Relaxed surfaces of Mg2Ir5AlB2 (P4/mbm)

Miller indices refer to the conventional cell with roughly a = 9.5 Å, c = 2.9 Å. A slab's termination, or an adsorbate's site, needn't be the most stable one. Unless it was free, the lattice is the bulk crystal's, which may come from another functional.

A (110) slab (4 Al, 8 B, 20 Ir and 8 Mg atoms), relaxed in r2SCAN:
40
Lattice="2.9195 0 0 0 13.2755 0 0 0 27.5955" pbc="T T F"
Al 0 13.118 7.382
B 0 9.727 8.157
Ir 1.46 11.252 8.16
Mg 0 3.487 8.262
Ir 1.46 8.338 8.364
Ir 1.46 1.049 8.972
Ir 1.46 5.831 9.082
B 0 5.073 10.396
B 0 1.698 10.467
Ir 1.46 3.357 10.501
Ir 1.46 9.939 10.529
Mg 0 12.294 10.488
Mg 0 7.636 10.685
Ir 1.46 0.969 11.871
Ir 1.46 5.665 11.944
B 0 9.987 12.063
Mg 0 3.353 12.826
Ir 1.46 8.563 12.914
Ir 1.46 11.399 12.864
Al 0 0.019 13.787
Al 0 6.657 13.808
Ir 1.46 1.925 14.682
Ir 1.46 4.762 14.731
Mg 0 9.99 14.77
B 0 3.349 15.533
Ir 1.46 7.606 15.724
Ir 1.46 12.303 15.652
Mg 0 0.998 16.91
Ir 1.46 3.301 17.067
Mg 0 5.656 17.107
B 0 8.335 17.128
Ir 1.46 9.995 17.095
B 0 11.71 17.199
Ir 1.46 12.469 18.513
Ir 1.46 7.687 18.623
Ir 1.46 1.7 19.232
Mg 0 10.124 19.334
B 0 3.089 19.439
Ir 1.46 4.614 19.436
Al 0 6.48 20.214

A (110) slab with CO added as an adsorbate (12 Al, 24 B, 1 C, 60 Ir, 24 Mg and 1 O atoms), relaxed in r2SCAN with the first 63 atoms held:
122
Lattice="8.7584 0 0 0 13.2755 0 0 0 27.5955" pbc="T T F"
Al 0 13.118 6.132
Al 2.919 13.118 6.132
Al 5.839 13.118 6.132
B 0 9.727 6.907
B 2.919 9.727 6.907
B 5.839 9.727 6.907
Ir 1.46 11.252 6.91
Ir 4.379 11.252 6.91
Ir 7.299 11.252 6.91
Mg 0 3.487 7.012
Mg 2.919 3.487 7.012
Mg 5.839 3.487 7.012
Ir 1.46 8.338 7.114
Ir 4.379 8.338 7.114
Ir 7.299 8.338 7.114
Ir 1.46 1.049 7.722
Ir 4.379 1.049 7.722
Ir 7.299 1.049 7.722
Ir 1.46 5.831 7.832
Ir 4.379 5.831 7.832
Ir 7.299 5.831 7.832
B 0 5.073 9.146
B 2.919 5.073 9.146
B 5.839 5.073 9.146
B 0 1.698 9.217
B 2.919 1.698 9.217
B 5.839 1.698 9.217
Mg 0 12.294 9.238
Mg 2.919 12.294 9.238
Mg 5.839 12.294 9.238
Ir 1.46 3.357 9.251
Ir 4.379 3.357 9.251
Ir 7.299 3.357 9.251
Ir 1.46 9.939 9.279
Ir 4.379 9.939 9.279
Ir 7.299 9.939 9.279
Mg 0 7.636 9.435
Mg 2.919 7.636 9.435
Mg 5.839 7.636 9.435
Ir 1.46 0.969 10.621
Ir 4.379 0.969 10.621
Ir 7.299 0.969 10.621
Ir 1.46 5.665 10.694
Ir 4.379 5.665 10.694
Ir 7.299 5.665 10.694
B 0 9.987 10.813
B 2.919 9.987 10.813
B 5.839 9.987 10.813
Mg 0 3.353 11.576
Mg 2.919 3.353 11.576
Mg 5.839 3.353 11.576
Ir 1.46 11.399 11.614
Ir 4.379 11.399 11.614
Ir 7.299 11.399 11.614
Ir 1.46 8.563 11.664
Ir 4.379 8.563 11.664
Ir 7.299 8.563 11.664
Al 0 0.019 12.537
Al 2.919 0.019 12.537
Al 5.839 0.019 12.537
Al 0 6.657 12.558
Al 2.919 6.657 12.558
Al 5.839 6.657 12.558
Ir 1.46 1.921 13.43
Ir 4.382 1.917 13.444
Ir 7.296 1.917 13.444
Ir 1.46 4.764 13.496
Ir 4.383 4.766 13.488
Ir 7.295 4.766 13.488
Mg 0 9.984 13.528
Mg 2.92 9.984 13.528
Mg 5.839 9.988 13.525
B 2.933 3.33 14.24
B 8.745 3.33 14.24
B 5.839 3.348 14.253
Ir 1.46 12.312 14.434
Ir 4.38 12.311 14.396
Ir 7.297 12.311 14.396
Ir 1.46 7.617 14.475
Ir 4.382 7.598 14.481
Ir 7.295 7.598 14.481
Mg 0.017 0.981 15.696
Mg 2.902 0.981 15.696
Mg 5.839 1.013 15.689
Ir 1.46 3.294 15.81
Ir 4.357 3.31 15.824
Ir 7.321 3.31 15.824
Mg 5.839 5.646 15.908
Mg 0.002 5.671 15.863
Mg 2.918 5.671 15.863
B 0 8.339 15.876
B 2.919 8.339 15.876
B 5.839 8.321 15.883
Ir 1.46 10.008 15.87
Ir 4.38 9.995 15.851
Ir 7.298 9.995 15.851
B 2.954 11.677 15.923
B 5.839 11.69 15.945
B 8.724 11.677 15.923
Ir 4.389 12.472 17.261
Ir 7.288 12.472 17.261
Ir 1.46 7.689 17.38
Ir 4.375 7.706 17.392
Ir 7.303 7.706 17.392
Ir 1.46 12.359 17.362
B 2.956 3.151 17.749
B 8.722 3.151 17.749
Ir 4.394 1.705 17.994
Ir 7.283 1.705 17.994
Ir 1.46 1.759 18.077
Ir 1.46 4.637 18.136
Mg 2.927 10.058 18.098
Mg 5.839 10.112 18.087
Mg 8.75 10.058 18.098
Ir 4.402 4.617 18.209
Ir 7.276 4.617 18.209
B 5.839 3.078 18.442
Al 2.921 6.459 18.969
Al 5.839 6.508 18.958
Al 8.757 6.459 18.969
C 1.46 13.18 19.112
O 1.46 13.211 20.289

A (110) slab with CO added as an adsorbate (12 Al, 24 B, 1 C, 60 Ir, 24 Mg and 1 O atoms), relaxed in r2SCAN with the first 63 atoms held:
122
Lattice="8.7584 0 0 0 13.2755 0 0 0 27.5955" pbc="T T F"
Al 0 13.118 6.132
Al 2.919 13.118 6.132
Al 5.839 13.118 6.132
B 0 9.727 6.907
B 2.919 9.727 6.907
B 5.839 9.727 6.907
Ir 1.46 11.252 6.91
Ir 4.379 11.252 6.91
Ir 7.299 11.252 6.91
Mg 0 3.487 7.012
Mg 2.919 3.487 7.012
Mg 5.839 3.487 7.012
Ir 1.46 8.338 7.114
Ir 4.379 8.338 7.114
Ir 7.299 8.338 7.114
Ir 1.46 1.049 7.722
Ir 4.379 1.049 7.722
Ir 7.299 1.049 7.722
Ir 1.46 5.831 7.832
Ir 4.379 5.831 7.832
Ir 7.299 5.831 7.832
B 0 5.073 9.146
B 2.919 5.073 9.146
B 5.839 5.073 9.146
B 0 1.698 9.217
B 2.919 1.698 9.217
B 5.839 1.698 9.217
Mg 0 12.294 9.238
Mg 2.919 12.294 9.238
Mg 5.839 12.294 9.238
Ir 1.46 3.357 9.251
Ir 4.379 3.357 9.251
Ir 7.299 3.357 9.251
Ir 1.46 9.939 9.279
Ir 4.379 9.939 9.279
Ir 7.299 9.939 9.279
Mg 0 7.636 9.435
Mg 2.919 7.636 9.435
Mg 5.839 7.636 9.435
Ir 1.46 0.969 10.621
Ir 4.379 0.969 10.621
Ir 7.299 0.969 10.621
Ir 1.46 5.665 10.694
Ir 4.379 5.665 10.694
Ir 7.299 5.665 10.694
B 0 9.987 10.813
B 2.919 9.987 10.813
B 5.839 9.987 10.813
Mg 0 3.353 11.576
Mg 2.919 3.353 11.576
Mg 5.839 3.353 11.576
Ir 1.46 11.399 11.614
Ir 4.379 11.399 11.614
Ir 7.299 11.399 11.614
Ir 1.46 8.563 11.664
Ir 4.379 8.563 11.664
Ir 7.299 8.563 11.664
Al 0 0.019 12.537
Al 2.919 0.019 12.537
Al 5.839 0.019 12.537
Al 0 6.657 12.558
Al 2.919 6.657 12.558
Al 5.839 6.657 12.558
Ir 1.46 1.922 13.445
Ir 4.383 1.92 13.433
Ir 7.294 1.92 13.433
Ir 1.46 4.763 13.517
Ir 4.38 4.769 13.483
Ir 7.297 4.769 13.483
Mg 2.921 9.978 13.523
Mg 5.839 9.983 13.521
Mg 8.757 9.978 13.523
B 2.931 3.339 14.24
B 8.747 3.339 14.24
B 5.839 3.352 14.245
Ir 1.46 12.293 14.392
Ir 4.38 12.303 14.394
Ir 7.298 12.303 14.394
Ir 1.46 7.592 14.483
Ir 4.382 7.589 14.485
Ir 7.296 7.589 14.485
Mg 0.001 0.981 15.656
Mg 2.919 0.981 15.656
Mg 5.839 1.015 15.691
Ir 4.36 3.304 15.809
Ir 7.318 3.304 15.809
Ir 1.46 9.996 15.836
Ir 4.382 9.995 15.836
Ir 7.296 9.995 15.836
Ir 1.46 3.26 15.866
Mg 5.839 5.636 15.929
Mg 0.007 5.658 15.901
Mg 2.913 5.658 15.901
B 0.003 8.338 15.878
B 2.916 8.338 15.878
B 5.839 8.329 15.884
B 5.839 11.691 15.944
B 2.93 11.685 15.951
B 8.748 11.685 15.951
Ir 1.46 12.444 17.245
Ir 4.394 12.478 17.255
Ir 7.283 12.478 17.255
Ir 1.46 7.717 17.397
Ir 4.372 7.72 17.394
Ir 7.305 7.72 17.394
B 2.921 3.144 17.626
B 8.756 3.145 17.626
Ir 4.38 1.704 17.982
Ir 7.297 1.704 17.982
Ir 1.459 1.664 18.118
Mg 2.927 10.098 18.069
Mg 5.839 10.124 18.09
Mg 8.751 10.098 18.069
Ir 1.46 4.645 18.196
Ir 4.391 4.579 18.224
Ir 7.286 4.579 18.224
B 5.839 3.055 18.453
Al 5.839 6.473 18.919
Al 2.93 6.454 18.961
Al 8.748 6.454 18.961
C 1.458 0.933 19.825
O 1.456 0.528 20.903

A (110) slab (12 Al, 24 B, 60 Ir and 24 Mg atoms), relaxed in r2SCAN with the first 63 atoms held:
120
Lattice="8.7584 0 0 0 13.2755 0 0 0 27.5955" pbc="T T F"
Al 0 13.118 6.132
Al 2.919 13.118 6.132
Al 5.839 13.118 6.132
B 0 9.727 6.907
B 2.919 9.727 6.907
B 5.839 9.727 6.907
Ir 1.46 11.252 6.91
Ir 4.379 11.252 6.91
Ir 7.299 11.252 6.91
Mg 0 3.487 7.012
Mg 2.919 3.487 7.012
Mg 5.839 3.487 7.012
Ir 1.46 8.338 7.114
Ir 4.379 8.338 7.114
Ir 7.299 8.338 7.114
Ir 1.46 1.049 7.722
Ir 4.379 1.049 7.722
Ir 7.299 1.049 7.722
Ir 1.46 5.831 7.832
Ir 4.379 5.831 7.832
Ir 7.299 5.831 7.832
B 0 5.073 9.146
B 2.919 5.073 9.146
B 5.839 5.073 9.146
B 0 1.698 9.217
B 2.919 1.698 9.217
B 5.839 1.698 9.217
Mg 0 12.294 9.238
Mg 2.919 12.294 9.238
Mg 5.839 12.294 9.238
Ir 1.46 3.357 9.251
Ir 4.379 3.357 9.251
Ir 7.299 3.357 9.251
Ir 1.46 9.939 9.279
Ir 4.379 9.939 9.279
Ir 7.299 9.939 9.279
Mg 0 7.636 9.435
Mg 2.919 7.636 9.435
Mg 5.839 7.636 9.435
Ir 1.46 0.969 10.621
Ir 4.379 0.969 10.621
Ir 7.299 0.969 10.621
Ir 1.46 5.665 10.694
Ir 4.379 5.665 10.694
Ir 7.299 5.665 10.694
B 0 9.987 10.813
B 2.919 9.987 10.813
B 5.839 9.987 10.813
Mg 0 3.353 11.576
Mg 2.919 3.353 11.576
Mg 5.839 3.353 11.576
Ir 1.46 11.399 11.614
Ir 4.379 11.399 11.614
Ir 7.299 11.399 11.614
Ir 1.46 8.563 11.664
Ir 4.379 8.563 11.664
Ir 7.299 8.563 11.664
Al 0 0.019 12.537
Al 2.919 0.019 12.537
Al 5.839 0.019 12.537
Al 0 6.657 12.558
Al 2.919 6.657 12.558
Al 5.839 6.657 12.558
Ir 1.46 1.92 13.437
Ir 4.379 1.92 13.438
Ir 7.299 1.92 13.438
Ir 1.46 4.767 13.49
Ir 4.379 4.767 13.49
Ir 7.298 4.767 13.49
Mg 0 9.984 13.524
Mg 2.92 9.984 13.524
Mg 5.839 9.984 13.525
B 0 3.344 14.266
B 2.92 3.344 14.266
B 5.839 3.344 14.266
Ir 1.46 12.296 14.394
Ir 4.379 12.297 14.394
Ir 7.299 12.297 14.394
Ir 1.46 7.603 14.473
Ir 4.379 7.603 14.474
Ir 7.299 7.603 14.474
Mg 0 0.987 15.65
Mg 2.919 0.987 15.65
Mg 5.839 0.988 15.652
Ir 1.46 3.3 15.822
Ir 4.379 3.301 15.823
Ir 7.299 3.301 15.823
Ir 1.46 9.994 15.847
Ir 4.379 9.994 15.847
Ir 7.299 9.994 15.847
Mg 0 5.662 15.862
Mg 2.919 5.662 15.862
Mg 5.839 5.662 15.865
B 0 8.341 15.875
B 2.919 8.341 15.875
B 5.839 8.339 15.875
B 0 11.692 15.95
B 2.92 11.692 15.95
B 5.839 11.692 15.951
Ir 1.46 12.472 17.259
Ir 4.379 12.473 17.259
Ir 7.299 12.473 17.259
Ir 1.46 7.693 17.38
Ir 4.379 7.694 17.381
Ir 7.299 7.694 17.381
Ir 1.46 1.694 17.974
Ir 4.381 1.695 17.976
Ir 7.297 1.695 17.976
Mg 0 10.12 18.08
Mg 2.919 10.12 18.08
Mg 5.839 10.118 18.08
B 0 3.074 18.241
B 2.92 3.074 18.241
Ir 1.46 4.595 18.19
Ir 4.38 4.594 18.193
Ir 7.297 4.594 18.193
B 5.839 3.073 18.267
Al 0 6.469 18.951
Al 2.919 6.469 18.951
Al 5.839 6.471 18.951
